Relaxed structures: P63/mmc Mg(10-11) on R32 Ga7Te10(01-12)

8 cells of Mg(10-11) on 1 of Ga7Te10(01-12), with [4-51-3] along [01-1-1]; the film is strained by +4.3% and −5.0% in the plane and +1.0% along its normal. The learned potential PET-MAD placed the film on the substrate, for up to three pairs of terminations. DFT then relaxed up to 6 Å on each side of the interface, with the rest of the substrate held and the rest of the film rigid, and the same atoms of each slab alone.

The interface (Ga56Mg80Te80), relaxed in r2SCAN+rVV10:
216
Lattice="10.2237 0 0 0 14.3833 0 0 0 53.76" pbc="T T F"
Te 0.302 5.993 6.843
Ga 4.647 3.674 7.738
Te 7.864 12.611 7.674
Ga 9.065 10.288 7.954
Te 8.714 2.454 8.085
Te 7.324 8.446 8.066
Te 1.292 10.125 8.341
Te 4.728 0.679 8.445
Ga 9.472 0.109 8.528
Ga 1.19 7.513 8.596
Te 3.774 7.214 9.183
Te 2.015 3.575 9.315
Ga 6.684 1.876 9.661
Te 4.523 11.44 9.815
Te 1.132 13.74 10.121
Ga 6.935 12.198 10.216
Ga 2.994 1.349 10.304
Te 6.25 4.316 10.488
Ga 8.119 8.37 10.527
Ga 3.726 4.992 10.656
Te 10.017 6.6 10.789
Ga 4.259 9.128 10.943
Te 8.829 10.8 11.468
Te 7.218 0.077 11.592
Ga 9.834 0.29 12.133
Te 9.843 2.925 12.184
Te 6.194 7.913 12.3
Te 2.182 9.566 12.578
Te 3.702 1.228 12.808
Ga 1.039 7.192 13.045
Te 3.054 5.436 13.203
Ga 1.985 3.023 13.437
Ga 7.157 10.139 13.427
Te 5.43 11.927 14.049
Te 0.318 13.109 14.049
Ga 8.876 3.023 14.661
Ga 3.703 10.139 14.671
Te 7.806 5.436 14.895
Ga 9.821 7.192 15.052
Te 7.158 1.228 15.29
Te 8.678 9.566 15.52
Te 4.666 7.913 15.798
Te 1.009 2.889 15.918
Ga 1.062 0.242 16.002
Te 3.673 0 16.496
Te 2.024 10.773 16.647
Te 4.481 4.233 17.038
Ga 6.587 9.157 17.132
Te 0.924 6.572 17.294
Ga 6.927 4.984 17.377
Ga 2.798 8.413 17.639
Ga 7.956 1.222 17.725
Ga 3.827 12.176 17.987
Te 9.83 13.764 18.07
Ga 4.167 1.965 18.232
Te 6.273 11.425 18.326
Te 8.73 3.581 18.717
Te 7.081 7.192 18.868
Ga 9.692 7.434 19.362
Te 9.745 10.081 19.446
Te 6.088 0.721 19.566
Te 2.076 2.375 19.843
Te 3.596 8.42 20.074
Ga 0.933 0 20.311
Te 2.948 12.628 20.469
Ga 7.051 2.947 20.693
Ga 1.878 10.214 20.702
Te 5.324 4.735 21.315
Te 0.212 5.918 21.315
Ga 3.597 2.947 21.937
Ga 8.77 10.214 21.927
Te 7.7 12.628 22.16
Ga 9.715 0 22.318
Te 7.052 8.42 22.556
Te 8.572 2.375 22.786
Te 4.56 0.721 23.064
Te 0.903 10.081 23.184
Ga 0.956 7.434 23.267
Te 3.567 7.192 23.762
Te 1.918 3.581 23.913
Te 4.375 11.425 24.304
Ga 6.481 1.965 24.398
Ga 6.821 12.176 24.642
Te 0.818 13.764 24.56
Ga 2.692 1.222 24.905
Ga 7.85 8.413 24.991
Ga 3.721 4.984 25.253
Te 9.724 6.572 25.336
Ga 4.061 9.157 25.498
Te 6.167 4.233 25.591
Te 8.624 10.773 25.983
Te 6.975 0 26.134
Ga 9.586 0.242 26.628
Te 9.639 2.889 26.712
Te 5.982 7.913 26.831
Te 1.97 9.566 27.109
Te 3.49 1.228 27.34
Ga 0.827 7.192 27.577
Te 2.842 5.436 27.735
Ga 1.772 3.023 27.968
Ga 6.945 10.139 27.959
Te 5.218 11.927 28.581
Te 0.106 13.109 28.581
Ga 8.664 3.023 29.193
Ga 3.491 10.139 29.203
Te 7.594 5.436 29.426
Ga 9.609 7.192 29.584
Te 6.946 1.228 29.822
Te 8.466 9.566 30.052
Te 4.469 7.861 30.224
Te 0.811 2.894 30.432
Ga 0.772 0.249 30.571
Te 3.425 0.034 31.016
Te 1.775 10.754 31.173
Te 4.232 4.182 31.591
Ga 6.401 9.051 31.569
Te 0.638 6.532 31.837
Ga 6.666 4.956 31.915
Ga 2.5 8.317 31.931
Ga 7.735 1.233 32.261
Ga 3.606 12.194 32.407
Te 6.059 11.355 32.781
Te 9.658 13.9 32.773
Ga 3.92 1.92 32.863
Te 8.603 3.612 33.069
Te 6.95 7.229 33.378
Te 5.875 0.705 34.199
Ga 9.6 7.235 34.256
Te 3.308 8.206 34.413
Te 9.407 10.042 34.465
Te 1.923 2.506 34.593
Te 2.746 12.67 34.907
Mg 5.658 9.709 35.091
Ga 10.062 0.824 35.189
Ga 1.682 10.131 35.335
Te 5.054 4.765 35.418
Ga 8.223 2.719 35.542
Mg 5.563 2.314 36.691
Mg 2.677 4.373 36.801
Mg 10.193 6.127 36.779
Mg 7.764 8.224 36.808
Mg 0.418 13.067 36.85
Mg 8.051 0.334 36.98
Mg 4.946 13.611 36.979
Mg 2.375 1.144 37.124
Mg 7.411 4.854 37.133
Mg 7.376 11.628 37.121
Mg 4.991 6.932 37.163
Mg 2.22 8.204 37.331
Mg 3.294 11.034 37.289
Mg 10.124 3.088 37.406
Mg 10.067 10.102 37.383
Mg 10.151 0.761 39.33
Mg 7.53 2.534 39.285
Mg 4.972 4.348 39.275
Mg 2.38 6.092 39.341
Mg 10.015 7.892 39.348
Mg 2.465 13.299 39.31
Mg 7.539 9.731 39.446
Mg 5.1 11.599 39.438
Mg 4.574 1.254 39.508
Mg 2.037 3.066 39.645
Mg 7.037 6.691 39.61
Mg 4.476 8.562 39.596
Mg 9.611 12.107 39.622
Mg 9.597 4.894 39.723
Mg 7.104 13.877 39.689
Mg 1.888 10.26 39.808
Mg 1.993 0.859 41.805
Mg 9.661 2.657 41.805
Mg 7.105 4.455 41.805
Mg 4.549 6.253 41.805
Mg 1.993 8.05 41.805
Mg 9.661 9.848 41.805
Mg 7.105 11.646 41.805
Mg 4.549 13.444 41.805
Mg 6.639 1.405 42.159
Mg 4.083 3.203 42.159
Mg 1.527 5.001 42.159
Mg 9.195 6.799 42.159
Mg 6.639 8.597 42.159
Mg 4.083 10.395 42.159
Mg 1.527 12.193 42.159
Mg 9.195 13.991 42.159
Mg 4.093 0.966 44.258
Mg 1.537 2.764 44.258
Mg 9.204 4.562 44.258
Mg 6.649 6.36 44.258
Mg 4.093 8.158 44.258
Mg 1.537 9.956 44.258
Mg 9.204 11.754 44.258
Mg 6.649 13.552 44.258
Mg 8.783 1.468 44.606
Mg 6.228 3.265 44.606
Mg 3.672 5.064 44.606
Mg 1.116 6.861 44.606
Mg 8.783 8.659 44.606
Mg 6.228 10.457 44.606
Mg 3.672 12.255 44.606
Mg 1.116 14.053 44.606
Mg 6.164 1.066 46.757
Mg 3.608 2.864 46.757
Mg 1.052 4.662 46.757
Mg 8.72 6.46 46.757
Mg 6.164 8.258 46.757
Mg 3.608 10.056 46.757
Mg 1.052 11.854 46.757
Mg 8.72 13.652 46.757
Mg 0.765 1.509 47.034
Mg 8.433 3.307 47.034
Mg 5.877 5.105 47.034
Mg 3.321 6.903 47.034
Mg 0.765 8.701 47.034
Mg 8.433 10.499 47.034
Mg 5.877 12.297 47.034
Mg 3.321 14.095 47.034

The strained slab of P63/mmc Mg(10-11) alone (Mg80), relaxed in r2SCAN+rVV10:
80
Lattice="10.2237 0 0 0 14.3833 0 0 0 24" pbc="T T F"
Mg 7.817 0.716 6.899
Mg 5.261 2.513 6.899
Mg 2.705 4.311 6.899
Mg 0.149 6.109 6.899
Mg 7.817 7.907 6.899
Mg 5.261 9.705 6.899
Mg 2.705 11.503 6.899
Mg 0.149 13.301 6.899
Mg 2.406 1.163 7.183
Mg 10.074 2.961 7.183
Mg 7.518 4.759 7.184
Mg 4.962 6.557 7.183
Mg 2.406 8.355 7.183
Mg 10.074 10.153 7.183
Mg 7.518 11.951 7.183
Mg 4.962 13.749 7.183
Mg 10.03 0.76 9.338
Mg 7.474 2.558 9.338
Mg 4.918 4.356 9.338
Mg 2.362 6.154 9.338
Mg 10.03 7.951 9.338
Mg 7.474 9.75 9.338
Mg 4.918 11.547 9.338
Mg 2.362 13.345 9.338
Mg 4.52 1.253 9.681
Mg 1.964 3.051 9.681
Mg 9.631 4.848 9.682
Mg 7.075 6.647 9.682
Mg 4.52 8.445 9.681
Mg 1.964 10.242 9.681
Mg 9.632 12.04 9.681
Mg 7.076 13.838 9.681
Mg 1.975 0.813 11.828
Mg 9.643 2.611 11.828
Mg 7.087 4.408 11.828
Mg 4.531 6.206 11.828
Mg 1.975 8.004 11.828
Mg 9.643 9.802 11.828
Mg 7.087 11.6 11.828
Mg 4.531 13.398 11.828
Mg 6.621 1.359 12.182
Mg 4.065 3.157 12.182
Mg 1.509 4.955 12.182
Mg 9.177 6.753 12.182
Mg 6.621 8.551 12.182
Mg 4.065 10.349 12.182
Mg 1.509 12.147 12.182
Mg 9.177 13.944 12.182
Mg 4.074 0.92 14.282
Mg 1.518 2.718 14.282
Mg 9.186 4.516 14.282
Mg 6.63 6.314 14.282
Mg 4.074 8.111 14.282
Mg 1.518 9.909 14.282
Mg 9.186 11.707 14.282
Mg 6.63 13.505 14.282
Mg 8.765 1.421 14.629
Mg 6.209 3.219 14.629
Mg 3.653 5.017 14.629
Mg 1.097 6.815 14.629
Mg 8.765 8.613 14.629
Mg 6.209 10.411 14.629
Mg 3.653 12.209 14.629
Mg 1.097 14.007 14.629
Mg 6.146 1.02 16.78
Mg 3.59 2.818 16.78
Mg 1.034 4.616 16.78
Mg 8.701 6.414 16.78
Mg 6.146 8.211 16.78
Mg 3.59 10.009 16.78
Mg 1.034 11.807 16.78
Mg 8.701 13.605 16.78
Mg 0.747 1.463 17.058
Mg 8.415 3.261 17.058
Mg 5.859 5.059 17.058
Mg 3.303 6.857 17.058
Mg 0.747 8.655 17.058
Mg 8.415 10.453 17.058
Mg 5.859 12.251 17.058
Mg 3.303 14.049 17.058
